Relaxed point defects in Y3Al5O12 (Ia-3d)

Each is one defect in a periodic cell, named by the atoms that it adds and removes. Nearby atoms may have rearranged, and its site needn't be the most stable one. Unless it was free, the lattice is the bulk crystal's, which may come from another functional.

One interstitial Ho atom (Al20HoO48Y12, charge +3), loosely relaxed in r2SCAN:
81
Lattice="6.0052 6.0052 -6.0052 6.0052 6.0052 6.0052 6.0052 -6.0052 -6.0052" pbc="T T T"
O 11.687 0.672 -10.182
Al 10.475 -0.16 -9.187
O 13.304 2.713 -8.738
O 9.543 1.229 -8.485
Ho 11.649 1.806 -7.817
O 8.483 3.318 -7.258
O 7.791 -0.342 -6.67
O 6.588 -4.239 -6.441
O 12.661 4.182 -6.333
Al 8.974 -1.522 -6.072
Al 9.041 4.5 -6.059
Y 8.914 1.499 -5.909
O 11.137 1.618 -5.898
Y 15.037 4.494 -5.949
Al 11.983 6.011 -5.942
O 6.567 1.776 -5.624
O 7.779 5.616 -5.474
O 13.783 6.38 -5.408
O 10.169 -0.513 -5.308
O 8.403 -2.68 -4.881
O 14.394 2.592 -4.796
O 9.567 3.474 -4.753
Y 6.034 -2.956 -4.698
Al 5.968 2.988 -4.508
Y 11.996 3.043 -4.5
O 6.387 -0.582 -4.308
O 11.643 5.417 -4.2
O 12.393 0.505 -4.111
O 8.704 1.316 -3.67
O 15.304 4.728 -3.678
O 9.342 7.176 -3.642
O 4.792 2.357 -3.359
O 7.188 3.582 -3.367
O 13.233 8.378 -3.373
Al 7.516 0.214 -3.227
Y 7.593 5.786 -3.206
Y 4.417 0.068 -3.118
Y 10.512 0.012 -2.968
Al 9.048 3.03 -2.996
Al 14.954 2.955 -3.025
Al 10.503 6.009 -2.996
Y 13.492 6.013 -3.005
O 4.988 -2.243 -2.685
O 10.778 2.384 -2.645
O 13.22 3.611 -2.646
O 8.46 -1.131 -2.471
O 2.609 1.195 -2.383
O 9.385 4.788 -2.351
Al 6.693 -1.688 -2.049
O 6.369 0.253 -1.88
O 5.58 5.451 -1.846
O 11.628 6.655 -1.815
Al 12 2.994 -1.559
Y 5.942 3.079 -1.498
Y 11.987 9.012 -1.498
O 3.608 3.378 -1.285
O 9.578 8.689 -1.258
O 8.351 2.605 -1.248
O 7.587 6.51 -0.7
O 4.238 -0.357 -0.623
O 10.215 0.357 -0.592
O 11.399 4.236 -0.448
Y 3.001 1.486 -0.066
Al 11.964 6.015 -0.088
Al 8.924 7.526 -0.078
Al 12.009 0 -0.044
Al 8.988 1.502 -0.021
Y 8.963 4.502 -0.03
Al 5.938 5.892 0.247
O 5.426 1.788 0.301
O 6.624 4.199 0.375
O 11.384 10.253 0.435
O 10.142 6.365 0.51
O 9.615 2.664 1.181
Al 6.009 2.963 1.495
O 8.643 4.772 2.401
O 4.792 3.58 2.62
Al 3.072 2.969 2.896
Al 8.966 3.02 2.939
Al 7.507 5.944 3.081
O 6.352 5.321 4.249

One interstitial Ho atom (Al20HoO48Y12, charge +1), loosely relaxed in r2SCAN:
81
Lattice="6.0052 6.0052 -6.0052 6.0052 6.0052 6.0052 6.0052 -6.0052 -6.0052" pbc="T T T"
O 11.637 0.674 -10.177
Al 10.908 -0.816 -9.375
O 13.246 2.667 -8.699
O 9.309 1.387 -8.335
Ho 11.404 1.674 -8.073
O 8.394 3.44 -7.226
O 7.792 -0.334 -6.621
O 6.603 -4.22 -6.413
O 12.698 4.271 -6.266
Al 9 -1.5 -6.062
O 11.213 1.669 -6.035
Al 9.049 4.526 -6.018
Y 15.022 4.514 -5.958
Y 8.925 1.541 -5.931
Al 12.01 6.05 -5.91
O 6.571 1.851 -5.574
O 7.767 5.617 -5.439
O 13.802 6.438 -5.377
O 10.196 -0.48 -5.317
O 8.413 -2.661 -4.862
O 14.397 2.575 -4.804
O 9.647 3.456 -4.771
Y 6.05 -2.912 -4.687
Y 12.018 3.024 -4.539
Al 5.977 3.132 -4.405
O 6.4 -0.562 -4.295
O 12.394 0.531 -4.153
O 11.678 5.456 -4.178
O 8.788 1.229 -3.657
O 15.272 4.74 -3.697
O 9.337 7.166 -3.629
O 4.772 2.227 -3.388
O 13.168 8.439 -3.388
O 7.42 3.368 -3.345
Al 7.525 0.205 -3.192
Y 7.595 5.654 -3.153
Y 4.431 0.061 -3.09
Y 10.527 -0.043 -3.001
Al 9.145 2.966 -2.972
Al 10.537 6.028 -2.979
Y 13.593 6.057 -2.982
O 4.988 -2.183 -2.657
O 10.846 2.35 -2.649
O 13.241 3.61 -2.65
O 8.43 -1.177 -2.435
O 2.596 1.2 -2.358
O 9.468 4.758 -2.358
Al 6.661 -1.758 -1.98
O 6.384 0.28 -1.85
O 11.653 6.678 -1.786
O 5.587 5.512 -1.688
Al 12.032 3.006 -1.556
Y 5.986 3.102 -1.566
Y 11.984 9.006 -1.469
O 3.61 3.392 -1.287
O 9.557 8.669 -1.26
O 8.449 2.609 -1.196
O 7.708 6.404 -0.668
O 4.244 -0.335 -0.583
O 10.219 0.381 -0.597
O 11.43 4.247 -0.446
Al 8.957 7.507 -0.068
Al 12.002 0.02 -0.048
Y 3.011 1.497 -0.044
Al 9.039 1.523 0.05
Y 8.98 4.511 -0.022
Al 11.989 6.065 -0.049
Al 5.972 5.932 0.167
O 5.393 1.811 0.299
O 11.323 10.25 0.307
O 6.624 4.2 0.371
O 10.183 6.361 0.525
O 9.637 2.694 1.252
Al 5.961 3 1.478
O 8.627 4.806 2.391
O 4.75 3.595 2.631
Al 3.031 2.943 2.929
Al 8.864 3.067 2.975
Al 8.958 8.945 2.973
Al 7.499 5.979 3.057
O 6.357 5.372 4.231

One interstitial Ho atom (Al20HoO48Y12, charge +2, atomic moments summing to 0.7 μB), loosely relaxed in r2SCAN:
81
Lattice="6.0052 6.0052 -6.0052 6.0052 6.0052 6.0052 6.0052 -6.0052 -6.0052" pbc="T T T"
O 11.678 0.667 -10.17
Al 10.457 -0.15 -9.182
O 13.302 2.73 -8.733
O 9.526 1.242 -8.493
Ho 11.659 1.794 -7.832
O 8.475 3.323 -7.26
O 7.795 -0.344 -6.68
O 6.585 -4.24 -6.433
O 12.667 4.184 -6.33
Al 8.976 -1.525 -6.07
Al 9.038 4.5 -6.054
Al 11.989 6.022 -5.953
Y 8.917 1.5 -5.925
O 11.139 1.618 -5.912
Y 15.033 4.492 -5.947
O 6.56 1.769 -5.648
O 7.782 5.608 -5.47
O 13.792 6.382 -5.411
O 10.156 -0.509 -5.292
O 8.404 -2.676 -4.873
O 14.401 2.595 -4.784
O 9.597 3.459 -4.773
Y 6.013 -2.946 -4.681
Al 5.965 2.971 -4.52
Y 11.996 3.039 -4.51
O 6.4 -0.57 -4.317
O 11.658 5.422 -4.215
O 12.384 0.527 -4.097
O 8.715 1.306 -3.693
O 15.299 4.73 -3.679
O 9.345 7.179 -3.626
O 4.791 2.358 -3.368
O 7.221 3.542 -3.438
O 13.22 8.379 -3.369
Al 7.52 0.221 -3.224
Y 4.426 0.058 -3.136
Y 7.57 5.747 -3.103
Y 10.505 0.014 -2.962
Al 9.058 3.022 -3.016
Al 10.515 6.012 -3.018
Y 13.495 6.018 -3.01
O 4.986 -2.248 -2.673
O 10.79 2.366 -2.651
O 13.219 3.608 -2.656
O 8.457 -1.121 -2.457
O 2.609 1.192 -2.381
O 9.454 4.761 -2.386
Al 6.68 -1.689 -2.046
O 6.372 0.242 -1.882
O 5.521 5.479 -1.816
O 11.633 6.653 -1.826
Al 12.006 2.988 -1.562
Y 6.018 3.143 -1.509
Y 11.99 9.012 -1.496
O 8.374 2.549 -1.278
O 3.597 3.38 -1.281
O 9.572 8.69 -1.251
O 7.562 6.556 -0.672
O 4.24 -0.36 -0.614
O 10.226 0.348 -0.579
O 11.423 4.232 -0.456
Y 3.012 1.486 -0.053
Y 8.89 4.512 -0.107
Al 11.958 6.008 -0.096
Al 8.926 7.531 -0.064
Al 9.002 1.501 -0.017
O 5.432 1.79 0.305
Al 5.924 5.9 0.264
O 6.598 4.217 0.437
O 11.377 10.24 0.426
O 10.142 6.368 0.497
O 9.606 2.669 1.178
Al 5.99 2.959 1.504
O 8.632 4.78 2.417
O 4.78 3.58 2.637
Al 3.065 2.958 2.9
Al 8.956 3.031 2.929
Al 8.962 8.96 2.995
Al 7.499 5.946 3.087
O 6.346 5.323 4.256
Al 6.019 5.998 5.986
